Relaxed surfaces of Sc4TiCo5 (P4/mmm)

Miller indices refer to the conventional cell with roughly a = 3.1 Å, c = 15.6 Å. A slab's termination, or an adsorbate's site, needn't be the most stable one. Unless it was free, the lattice is the bulk crystal's, which may come from another functional.

A (110) slab (25 Co, 20 Sc and 5 Ti atoms, net moment 10.2 μB), relaxed in r2SCAN:
50
Lattice="4.3812 0 0 0 15.631 0 0 0 23.6624" pbc="T T F"
Sc 0 3.027 7.381
Sc 0 6.212 7.385
Sc 0 9.419 7.385
Sc 0 12.604 7.381
Co 2.191 4.636 7.533
Co 2.191 7.816 7.513
Co 2.191 10.995 7.533
Ti 0 0 7.691
Co 2.191 1.355 7.697
Co 2.191 14.276 7.697
Sc 2.191 3.102 9.636
Co 0 4.64 9.575
Sc 2.191 6.239 9.617
Co 0 7.816 9.57
Sc 2.191 9.392 9.617
Co 0 10.991 9.575
Sc 2.191 12.529 9.636
Ti 2.191 0 9.734
Co 0 1.416 9.688
Co 0 14.215 9.688
Ti 0 0 11.831
Co 2.191 1.417 11.831
Sc 0 3.12 11.831
Co 2.191 4.658 11.831
Sc 0 6.248 11.831
Co 2.191 7.816 11.831
Sc 0 9.383 11.831
Co 2.191 10.973 11.831
Sc 0 12.511 11.831
Co 2.191 14.214 11.831
Ti 2.191 0 13.929
Co 0 1.416 13.974
Sc 2.191 3.102 14.027
Sc 2.191 6.239 14.045
Sc 2.191 9.392 14.045
Sc 2.191 12.529 14.027
Co 0 14.215 13.974
Co 0 4.64 14.088
Co 0 7.816 14.092
Co 0 10.991 14.088
Ti 0 0 15.972
Co 2.191 1.355 15.965
Co 2.191 14.276 15.965
Co 2.191 4.636 16.129
Co 2.191 7.816 16.149
Co 2.191 10.995 16.129
Sc 0 3.027 16.282
Sc 0 6.212 16.278
Sc 0 9.419 16.278
Sc 0 12.604 16.282

A (105) slab (25 Co, 20 Sc and 5 Ti atoms, net moment 10.9 μB), relaxed in r2SCAN:
50
Lattice="3.098 0 0 0 22.006 0 0 0 23.9543" pbc="T T F"
Sc 0 6.579 7.497
Co 1.549 8.844 7.524
Sc 0 11.134 7.452
Sc 0 2.107 7.592
Co 1.549 4.309 7.636
Co 1.549 13.347 7.604
Sc 0 15.654 7.58
Ti 0 19.725 7.838
Co 1.549 21.702 7.791
Co 1.549 17.746 8.033
Sc 0 8.868 9.648
Co 1.549 11.127 9.618
Co 1.549 6.638 9.657
Sc 0 13.347 9.697
Co 1.549 2.177 9.769
Sc 0 4.399 9.76
Co 1.549 15.594 9.897
Ti 0 17.639 9.948
Co 1.549 19.715 9.867
Sc 0 21.989 9.898
Sc 0 11.104 11.826
Sc 0 6.679 11.911
Co 1.549 8.916 11.864
Sc 0 2.243 12.044
Co 1.549 4.461 11.977
Co 1.549 13.409 11.973
Ti 0 15.464 11.977
Co 1.549 17.519 11.982
Co 1.549 0.006 12.09
Sc 0 19.824 12.129
Ti 0 13.289 14.006
Sc 0 8.939 14.056
Co 1.549 11.214 14.087
Co 1.549 15.334 14.057
Sc 0 4.523 14.194
Co 1.549 6.745 14.185
Sc 0 0.054 14.306
Co 1.549 2.285 14.298
Sc 0 17.582 14.258
Co 1.549 19.802 14.336
Co 1.549 13.183 15.921
Ti 0 11.203 16.117
Co 1.549 9.226 16.163
Co 1.549 4.613 16.318
Co 1.549 0.079 16.431
Sc 0 6.815 16.363
Sc 0 15.274 16.374
Co 1.549 17.581 16.35
Sc 0 2.343 16.458
Sc 0 19.794 16.502

A (001) slab (5 Co, 4 Sc and 1 Ti atoms, net moment 2.3 μB), relaxed in r2SCAN with the first 4 atoms held:
10
Lattice="3.098 0 0 0 3.098 0 0 0 28.8306" pbc="T T F"
Co 1.549 1.549 12.181
Sc 0 0 13.761
Co 1.549 1.549 15.369
Sc 0 0 16.912
Sc 0 0 7.509
Co 1.549 1.549 8.925
Sc 0 0 10.614
Co 1.549 1.549 18.57
Ti 0 0 20.012
Co 1.549 1.549 21.277

A (111) slab (25 Co, 20 Sc and 5 Ti atoms, net moment 11.5 μB), relaxed in r2SCAN with the first 19 atoms held:
50
Lattice="4.3812 0 0 2.1906 15.7838 0 0 0 25.511" pbc="T T F"
Co 4.381 10.593 10.718
Sc 2.191 12.121 10.933
Co 4.381 13.805 11.169
Ti 2.191 15.176 11.361
Co 2.191 0.762 11.553
Sc 4.381 2.446 11.789
Co 2.191 3.975 12.003
Sc 4.381 5.567 12.226
Co 2.191 7.132 12.445
Sc 4.381 8.696 12.665
Co 2.191 10.289 12.888
Sc 4.381 11.817 13.102
Co 2.191 13.501 13.338
Ti 4.381 14.872 13.53
Co 4.381 0.458 13.722
Sc 2.191 2.142 13.958
Co 4.381 3.671 14.172
Sc 2.191 5.263 14.396
Co 4.381 6.828 14.615
Sc 4.381 2.796 7.561
Co 2.191 4.479 7.785
Sc 4.381 6.076 7.811
Co 2.191 7.711 8.181
Sc 4.381 9.312 8.291
Co 2.191 10.863 8.648
Sc 4.381 12.508 8.73
Co 2.191 14.135 9.2
Ti 4.381 15.548 9.301
Co 4.381 1.077 9.551
Sc 2.191 2.741 9.668
Co 4.381 4.245 9.756
Sc 2.191 5.857 10.032
Co 4.381 7.421 10.198
Sc 2.191 8.992 10.485
Sc 2.191 8.39 14.836
Co 4.381 9.968 15.115
Sc 2.191 11.49 15.276
Co 4.381 13.175 15.492
Ti 2.191 14.565 15.607
Co 2.191 0.173 15.833
Sc 4.381 1.799 16.143
Co 2.191 3.407 16.243
Sc 4.381 4.922 16.566
Co 2.191 6.537 16.685
Sc 4.381 8.117 17.031
Co 2.191 9.675 17.14
Sc 4.381 11.237 17.527
Co 2.191 12.916 17.464
Ti 4.381 14.291 17.589
Co 2.191 15.504 17.793
